Relaxed structures from a DFT study of Mn on Ga's site at the As core of the 30° Shockley partial in GaAs (F-43m)

They can include metastable forms and reference structures, such as a clean host or a free molecule. Learned potentials proposed many of the starting structures, and made any amorphous part.

The defect in the dipole's cell (As288Ga287Mn, charge +2, net moment 4 μB), relaxed in r2SCAN:
576
Lattice="21.4436 -19.6645 0.9696 20.3312 19.6645 -0.8532 0 0 16.0337" pbc="T T T"
As 12.492 9.4 -0.372
Ga 28.721 10.223 -0.282
As 17.182 6.119 -0.196
As 24.148 6.123 -0.156
Ga 19.504 6.932 -0.161
Ga 26.455 6.936 -0.205
As 19.483 9.389 -0.171
As 26.424 9.388 -0.209
Ga 14.825 10.208 -0.242
Ga 21.8 10.204 -0.164
As 14.854 12.671 -0.211
Ga 24.114 13.479 -0.15
Ga 24.216 3.67 -0.101
As 21.804 12.662 -0.126
Ga 17.184 13.483 -0.139
As 24.139 15.935 -0.07
Ga 22.027 0.399 0.042
As 17.253 15.943 -0.048
Ga 19.582 16.777 -0.023
As 12.917 -0.553 0.129
Ga 26.866 -2.859 0.236
Ga 13.007 -2.976 0.333
As 31.645 -3.588 0.393
Ga 10.725 -6.305 0.483
Ga 31.625 -6.071 0.491
As 10.753 -3.898 0.503
As 8.389 -7.008 0.604
Ga 6.102 -2.893 0.734
Ga 33.999 -2.813 0.859
As 6.133 -0.422 0.889
Ga 3.896 0.449 0.979
As 41.226 -0.423 1.103
Ga 38.935 0.412 1.167
As 4.214 2.89 1.204
As 34.165 -0.371 1.289
Ga 6.575 3.693 1.265
As 6.634 6.149 1.364
Ga 34.49 3.748 1.508
As 34.528 6.189 1.545
Ga 8.984 6.92 1.539
As 11.416 2.783 1.645
Ga 11.328 10.248 1.607
As 32.192 2.992 1.68
As 13.681 6.118 1.705
Ga 29.908 6.996 1.676
As 29.89 9.435 1.699
Ga 13.727 3.658 1.774
As 27.621 6.134 1.791
Ga 16.007 6.936 1.793
Ga 22.985 6.933 1.848
As 15.996 9.395 1.775
As 22.956 9.387 1.838
Ga 18.32 10.208 1.83
Ga 25.266 10.199 1.804
As 25.258 12.65 1.837
As 9.559 -0.637 1.867
As 18.418 2.852 1.894
As 25.382 2.856 1.908
Ga 20.734 3.666 1.911
Ga 27.681 3.678 1.851
As 20.672 6.12 1.853
As 18.338 12.667 1.869
Ga 20.657 13.485 1.888
As 23.221 -0.419 2.044
As 30.047 -0.411 1.954
Ga 25.522 0.402 2.007
As 20.71 15.944 1.977
Ga 23.025 16.777 1.961
As 16.253 -0.424 2.09
Ga 11.762 0.368 2.074
Ga 18.557 0.403 2.053
As 18.729 -16.789 2.213
Ga 21.04 -15.955 2.174
As 21.047 -3.684 2.189
Ga 16.413 -2.875 2.22
Ga 23.36 -2.871 2.19
As 21.109 -13.5 2.256
Ga 16.5 -12.669 2.318
Ga 23.429 -12.681 2.261
As 16.506 -10.22 2.344
As 23.453 -10.225 2.29
Ga 18.815 -9.406 2.295
Ga 25.778 -9.412 2.33
As 18.794 -6.953 2.278
As 25.771 -6.955 2.304
Ga 21.106 -6.139 2.258
As 14.133 -3.736 2.345
As 28.056 -3.679 2.282
Ga 30.376 -2.824 2.32
Ga 14.164 -6.181 2.372
Ga 28.097 -6.136 2.375
Ga 9.554 -3.032 2.446
Ga 32.171 0.652 2.385
As 30.451 -10.265 2.472
Ga 11.876 -9.442 2.476
As 11.861 -7.001 2.507
As 32.794 -6.939 2.529
Ga 7.229 -6.206 2.624
As 7.244 -3.764 2.684
Ga 35.134 -6.156 2.751
As 35.191 -3.695 2.843
Ga 7.473 0.417 2.789
Ga 37.544 -2.894 2.932
As 2.829 -0.422 2.986
Ga 0.546 0.423 3.043
As 37.791 -0.438 3.153
Ga 35.505 0.365 3.257
As 7.786 2.833 3.257
As 35.616 2.855 3.467
Ga 10.169 3.576 3.578
As 10.162 6.064 3.576
Ga 33.38 6.989 3.569
As 12.493 9.401 3.639
Ga 31.086 3.847 3.693
As 31.051 6.26 3.685
Ga 12.489 6.925 3.684
Ga 28.736 10.223 3.724
As 14.92 2.849 3.825
As 28.843 2.859 3.843
As 17.184 6.123 3.814
As 24.155 6.125 3.85
Ga 19.505 6.935 3.85
Ga 26.462 6.947 3.8
As 19.486 9.393 3.836
As 26.43 9.399 3.798
Ga 14.823 10.215 3.767
Ga 21.803 10.208 3.845
As 14.846 12.68 3.8
As 21.912 2.854 3.925
Ga 17.245 3.667 3.882
Ga 24.217 3.67 3.905
As 21.814 12.667 3.882
Ga 17.176 13.485 3.874
Ga 24.128 13.486 3.858
As 24.18 15.947 3.935
As 19.759 -0.418 4.05
Ga 22.056 0.402 4.033
Ga 28.918 0.378 3.978
As 17.235 15.944 3.973
Ga 19.561 16.774 3.992
As 26.631 -0.422 4.053
Ga 15.058 0.405 4.078
As 22.181 -16.78 4.176
Ga 17.576 -15.963 4.232
Ga 24.51 -15.947 4.184
As 17.583 -3.692 4.221
As 24.535 -3.689 4.217
Ga 19.884 -2.87 4.184
As 12.741 -0.441 4.204
As 17.641 -13.504 4.307
As 24.585 -13.493 4.269
Ga 19.952 -12.682 4.267
Ga 26.918 -12.68 4.328
As 19.969 -10.225 4.297
As 26.952 -10.219 4.347
Ga 22.286 -9.409 4.291
As 22.27 -6.954 4.272
Ga 17.636 -6.145 4.284
Ga 24.592 -6.144 4.293
Ga 12.945 -2.889 4.318
Ga 26.854 -2.867 4.251
As 13.051 -10.241 4.448
Ga 15.354 -9.421 4.364
As 15.335 -6.975 4.359
As 29.301 -6.935 4.402
As 31.662 -3.586 4.397
Ga 29.289 -9.41 4.45
Ga 10.675 -6.149 4.504
Ga 31.631 -6.07 4.495
As 10.643 -3.673 4.53
As 8.384 -6.994 4.612
Ga 6.168 -2.903 4.734
As 6.401 -0.439 4.847
Ga 34.04 -2.85 4.852
Ga 32.255 0.647 4.869
Ga 4.082 0.422 4.952
As 41.153 -0.424 5.136
Ga 38.863 0.415 5.211
As 4.245 2.879 5.202
As 34.38 -0.436 5.285
Ga 6.594 3.684 5.257
As 6.645 6.144 5.361
Ga 34.51 3.753 5.487
Ga 8.988 6.929 5.541
As 32.228 2.972 5.644
As 34.536 6.193 5.555
Ga 11.328 10.254 5.615
As 11.382 2.785 5.691
As 13.674 6.112 5.72
Ga 29.904 7.006 5.715
As 29.89 9.442 5.72
Ga 13.72 3.648 5.796
Ga 27.672 3.683 5.829
As 27.616 6.139 5.799
Ga 16.005 6.933 5.803
As 15.995 9.394 5.781
As 22.959 9.389 5.846
Ga 18.321 10.206 5.837
Ga 25.268 10.198 5.813
As 30.243 -0.354 5.95
As 18.437 2.858 5.904
As 25.375 2.856 5.916
Ga 20.747 3.671 5.919
As 20.679 6.125 5.86
Ga 22.991 6.935 5.853
As 25.258 12.65 5.851
As 18.342 12.665 5.873
Ga 20.661 13.485 5.892
As 16.309 -0.422 6.048
Ga 18.599 0.408 6.033
Ga 25.486 0.401 6.042
As 20.719 15.945 5.975
Ga 23.034 16.782 5.955
As 23.194 -0.421 6.065
As 18.714 -16.787 6.226
Ga 21.029 -15.953 6.187
As 21.045 -3.685 6.203
Ga 16.416 -2.874 6.212
Ga 23.357 -2.873 6.202
As 21.103 -13.498 6.265
Ga 16.506 -12.668 6.327
Ga 23.423 -12.673 6.27
As 23.454 -10.217 6.298
Ga 18.817 -9.406 6.307
Ga 25.781 -9.403 6.339
As 18.793 -6.952 6.293
As 25.779 -6.944 6.311
Ga 21.105 -6.14 6.271
As 14.124 -3.709 6.303
As 28.079 -3.658 6.285
Ga 30.405 -2.788 6.318
Ga 11.631 0.389 6.271
As 16.508 -10.219 6.362
Ga 14.165 -6.163 6.359
Ga 28.109 -6.121 6.378
As 30.452 -10.259 6.479
Ga 11.879 -9.445 6.453
As 11.869 -7.005 6.453
As 32.791 -6.934 6.54
Ga 7.23 -6.211 6.641
Ga 9.528 -3.003 6.648
As 7.229 -3.77 6.728
Ga 35.129 -6.152 6.771
As 35.176 -3.691 6.879
As 2.87 -0.415 6.928
Ga 37.524 -2.881 6.954
Ga 0.581 0.424 7.001
Ga 7.355 0.441 6.965
As 37.707 -0.42 7.21
As 9.524 -0.607 7.269
Ga 35.408 0.44 7.346
As 7.755 2.862 7.283
As 35.599 2.899 7.487
Ga 10.148 3.61 7.607
As 10.152 6.089 7.588
Ga 33.373 6.997 7.577
As 12.494 9.409 7.646
Ga 31.088 3.729 7.681
As 31.071 6.182 7.685
Ga 12.486 6.936 7.693
Ga 28.724 10.228 7.736
As 14.949 2.856 7.833
As 28.815 2.885 7.842
As 17.194 6.135 7.822
Ga 26.457 6.939 7.812
As 19.488 9.398 7.846
As 26.427 9.392 7.808
Ga 14.828 10.214 7.775
As 14.856 12.676 7.806
Ga 29.002 0.439 7.914
As 21.914 2.854 7.938
Ga 17.261 3.683 7.887
Ga 24.219 3.672 7.916
As 24.151 6.125 7.861
Ga 19.514 6.942 7.857
Ga 21.804 10.208 7.854
As 21.807 12.666 7.891
Ga 17.186 13.486 7.878
Ga 24.117 13.481 7.867
As 24.142 15.937 7.946
As 26.701 -0.409 8.03
As 17.254 15.945 7.97
Ga 19.583 16.778 7.996
As 19.738 -0.414 8.069
Ga 15.221 0.418 8.054
Ga 22.036 0.4 8.055
As 22.19 -16.78 8.174
Ga 17.576 -15.959 8.248
Ga 24.518 -15.949 8.178
As 17.569 -3.686 8.228
As 24.546 -3.681 8.223
Ga 19.874 -2.867 8.194
As 12.976 -0.448 8.158
As 17.642 -13.503 8.319
As 24.587 -13.495 8.268
Ga 19.952 -12.681 8.279
Ga 26.921 -12.687 8.327
As 19.974 -10.224 8.306
Ga 22.29 -9.407 8.301
As 22.277 -6.951 8.28
Ga 17.625 -6.14 8.294
Ga 24.598 -6.138 8.3
Ga 12.994 -2.909 8.321
Ga 26.867 -2.858 8.252
As 26.953 -10.224 8.352
Ga 15.339 -9.408 8.372
As 15.315 -6.953 8.367
As 29.296 -6.931 8.411
As 31.645 -3.587 8.409
As 13.03 -10.218 8.46
Ga 29.285 -9.404 8.454
Ga 10.733 -6.297 8.501
Ga 31.626 -6.069 8.506
As 10.763 -3.887 8.517
As 8.395 -7.002 8.621
Ga 6.106 -2.894 8.748
Ga 33.999 -2.812 8.875
As 6.149 -0.421 8.896
Ga 3.909 0.449 8.993
As 41.226 -0.422 9.124
Ga 38.935 0.411 9.186
As 4.216 2.892 9.217
As 34.165 -0.371 9.307
Ga 6.575 3.697 9.276
As 6.633 6.155 9.377
Ga 34.49 3.747 9.526
Ga 8.975 6.951 9.547
As 34.529 6.189 9.563
Ga 11.329 10.256 9.624
As 11.423 2.824 9.673
As 32.192 2.991 9.697
As 13.688 6.136 9.722
Ga 29.91 7.001 9.694
As 29.893 9.442 9.718
As 9.602 -0.605 9.8
Ga 13.742 3.68 9.794
As 27.623 6.138 9.808
Ga 16.015 6.947 9.811
As 16.001 9.405 9.792
Ga 18.325 10.214 9.847
Ga 25.272 10.206 9.821
As 18.435 2.861 9.916
As 25.383 2.858 9.925
Ga 20.746 3.674 9.93
Ga 27.682 3.681 9.869
As 20.679 6.128 9.871
Ga 22.991 6.939 9.865
As 22.962 9.394 9.855
As 18.341 12.673 9.886
As 25.267 12.66 9.854
Ga 20.661 13.489 9.905
As 30.045 -0.41 9.97
Ga 25.524 0.403 10.025
As 20.715 15.947 9.995
Ga 23.032 16.779 9.978
As 16.31 -0.416 10.098
As 23.222 -0.417 10.062
Ga 11.794 0.419 10.101
Ga 18.597 0.412 10.071
As 18.729 -16.789 10.23
Ga 21.04 -15.955 10.192
As 21.049 -3.683 10.206
Ga 16.419 -2.868 10.233
Ga 23.362 -2.87 10.207
As 21.109 -13.5 10.273
Ga 16.501 -12.669 10.335
Ga 23.429 -12.68 10.278
As 23.454 -10.224 10.307
Ga 18.816 -9.406 10.312
Ga 25.779 -9.41 10.346
As 18.796 -6.952 10.295
As 25.771 -6.953 10.321
Ga 21.108 -6.138 10.275
As 14.121 -3.684 10.346
As 28.055 -3.678 10.299
Ga 30.376 -2.823 10.337
As 16.507 -10.219 10.36
Ga 14.158 -6.145 10.384
Ga 28.097 -6.135 10.391
Ga 9.566 -2.991 10.448
Ga 32.171 0.651 10.402
As 30.447 -10.243 10.485
Ga 11.878 -9.43 10.496
As 11.863 -6.984 10.53
As 32.795 -6.932 10.546
Ga 7.239 -6.192 10.639
As 7.26 -3.747 10.698
Ga 35.135 -6.153 10.768
Ga 7.509 0.427 10.779
As 35.192 -3.693 10.86
Ga 37.545 -2.893 10.95
As 2.841 -0.42 11.002
Ga 0.555 0.423 11.06
As 37.791 -0.438 11.171
Ga 35.506 0.365 11.275
As 7.788 2.847 11.264
As 35.617 2.854 11.484
Ga 10.153 3.641 11.577
As 10.153 6.111 11.577
Ga 33.38 6.991 11.586
Ga 31.087 3.847 11.71
As 31.052 6.262 11.702
Ga 12.489 6.936 11.698
As 12.495 9.41 11.655
Ga 28.741 10.235 11.742
As 14.931 2.858 11.838
As 17.189 6.13 11.831
Ga 26.466 6.953 11.818
As 26.435 9.407 11.815
Ga 14.825 10.219 11.785
As 14.848 12.683 11.818
As 21.917 2.856 11.945
As 28.843 2.86 11.861
Ga 17.253 3.676 11.899
Ga 24.22 3.673 11.924
As 24.159 6.129 11.868
Ga 19.51 6.941 11.868
As 19.489 9.398 11.854
Ga 21.807 10.213 11.863
As 21.82 12.672 11.899
Ga 17.178 13.487 11.892
Ga 24.134 13.493 11.874
Ga 28.918 0.379 11.996
As 17.237 15.945 11.99
As 24.191 15.953 11.952
Ga 19.563 16.775 12.009
As 19.769 -0.416 12.076
As 26.631 -0.421 12.072
Ga 15.104 0.412 12.061
Ga 22.063 0.403 12.057
As 22.183 -16.78 12.191
Ga 17.577 -15.963 12.249
Ga 24.511 -15.947 12.198
As 17.584 -3.69 12.235
As 24.535 -3.689 12.235
Ga 19.885 -2.869 12.201
As 12.791 -0.366 12.225
As 17.642 -13.505 12.324
As 24.586 -13.493 12.285
Ga 19.952 -12.682 12.284
Ga 26.918 -12.678 12.343
As 19.97 -10.225 12.314
Ga 22.287 -9.409 12.308
As 22.271 -6.953 12.289
Ga 17.638 -6.143 12.3
Ga 24.592 -6.144 12.311
Ga 26.855 -2.867 12.269
Ga 12.954 -2.834 12.344
As 26.952 -10.218 12.364
Ga 15.353 -9.413 12.375
As 15.333 -6.964 12.365
As 29.301 -6.931 12.421
As 31.662 -3.585 12.415
As 13.052 -10.237 12.465
Ga 29.287 -9.404 12.469
Ga 10.678 -6.112 12.523
Ga 31.631 -6.068 12.513
As 10.648 -3.621 12.548
As 8.392 -6.977 12.629
Ga 6.181 -2.89 12.75
Ga 34.04 -2.849 12.87
As 6.434 -0.428 12.856
Ga 32.254 0.647 12.885
Ga 4.104 0.422 12.966
As 41.156 -0.424 13.151
Ga 38.866 0.415 13.228
As 4.245 2.88 13.216
As 34.379 -0.436 13.302
Ga 6.592 3.685 13.27
As 6.646 6.145 13.376
Ga 34.51 3.753 13.504
As 11.321 2.77 13.618
As 34.537 6.192 13.57
Ga 8.986 6.934 13.561
Ga 11.328 10.254 13.634
As 32.228 2.972 13.661
As 13.661 6.096 13.731
Ga 29.904 7.007 13.731
As 29.891 9.444 13.736
Ga 13.677 3.62 13.792
Ga 27.673 3.684 13.847
As 27.617 6.14 13.816
Ga 15.996 6.922 13.818
As 15.99 9.386 13.798
Ga 25.272 10.205 13.83
As 18.434 2.855 13.921
As 25.376 2.856 13.935
Ga 20.745 3.67 13.938
As 20.679 6.125 13.878
Ga 22.992 6.937 13.87
As 22.962 9.393 13.863
Ga 18.318 10.201 13.854
As 18.341 12.662 13.89
As 25.266 12.66 13.868
Ga 20.66 13.484 13.909
As 30.243 -0.354 13.967
As 20.72 15.944 13.991
Ga 23.037 16.783 13.97
As 16.303 -0.425 14.064
As 23.195 -0.421 14.089
Ga 18.593 0.405 14.055
Ga 25.486 0.401 14.063
As 18.716 -16.786 14.243
Ga 21.031 -15.952 14.203
As 21.044 -3.685 14.221
Ga 16.415 -2.876 14.228
Ga 23.356 -2.873 14.22
As 21.104 -13.497 14.283
Ga 16.506 -12.666 14.341
Ga 23.425 -12.673 14.288
As 23.454 -10.217 14.316
Ga 18.817 -9.405 14.324
As 18.793 -6.952 14.309
As 25.78 -6.945 14.33
Ga 21.105 -6.139 14.288
As 14.124 -3.713 14.315
As 28.079 -3.659 14.304
Ga 30.405 -2.788 14.336
Mn 11.593 0.381 14.285
As 16.508 -10.217 14.373
Ga 25.781 -9.404 14.358
Ga 14.166 -6.164 14.369
Ga 28.109 -6.122 14.399
As 30.451 -10.255 14.499
Ga 11.877 -9.439 14.467
As 11.866 -6.996 14.467
As 32.791 -6.934 14.558
Ga 7.24 -6.193 14.659
As 7.244 -3.745 14.749
Ga 9.543 -2.947 14.681
Ga 35.129 -6.152 14.788
As 35.177 -3.691 14.896
As 2.876 -0.414 14.938
Ga 37.525 -2.881 14.971
Ga 0.585 0.424 15.014
Ga 7.355 0.436 15.001
As 37.707 -0.42 15.225
As 7.739 2.86 15.3
As 9.534 -0.555 15.409
Ga 35.409 0.441 15.362
As 35.599 2.899 15.504
Ga 10.142 3.575 15.588
As 10.153 6.067 15.599
Ga 33.373 6.996 15.591
Ga 31.088 3.729 15.697
As 31.071 6.181 15.7
Ga 12.482 6.923 15.708
As 14.913 2.827 15.837
Ga 29.003 0.439 15.931
As 28.816 2.884 15.859
Ga 17.233 3.663 15.897
As 26.702 -0.409 16.049
As 21.91 2.852 15.956
As 19.725 -0.417 16.093
Ga 15.156 0.38 16.054
As 22.192 -16.781 16.191
Ga 24.52 -15.95 16.196
As 17.565 -3.687 16.247
As 24.545 -3.682 16.241
Ga 19.87 -2.869 16.211
Ga 17.577 -15.958 16.264
As 17.641 -13.501 16.335
As 24.589 -13.496 16.285
Ga 19.952 -12.681 16.295
Ga 26.924 -12.691 16.345
As 19.973 -10.224 16.323
Ga 22.29 -9.407 16.318
As 22.277 -6.951 16.297
Ga 17.623 -6.142 16.311
Ga 24.598 -6.139 16.318
As 26.953 -10.227 16.371
Ga 15.341 -9.413 16.384
As 15.316 -6.961 16.378
As 29.297 -6.936 16.431
As 13.03 -10.219 16.472
Ga 29.287 -9.41 16.477
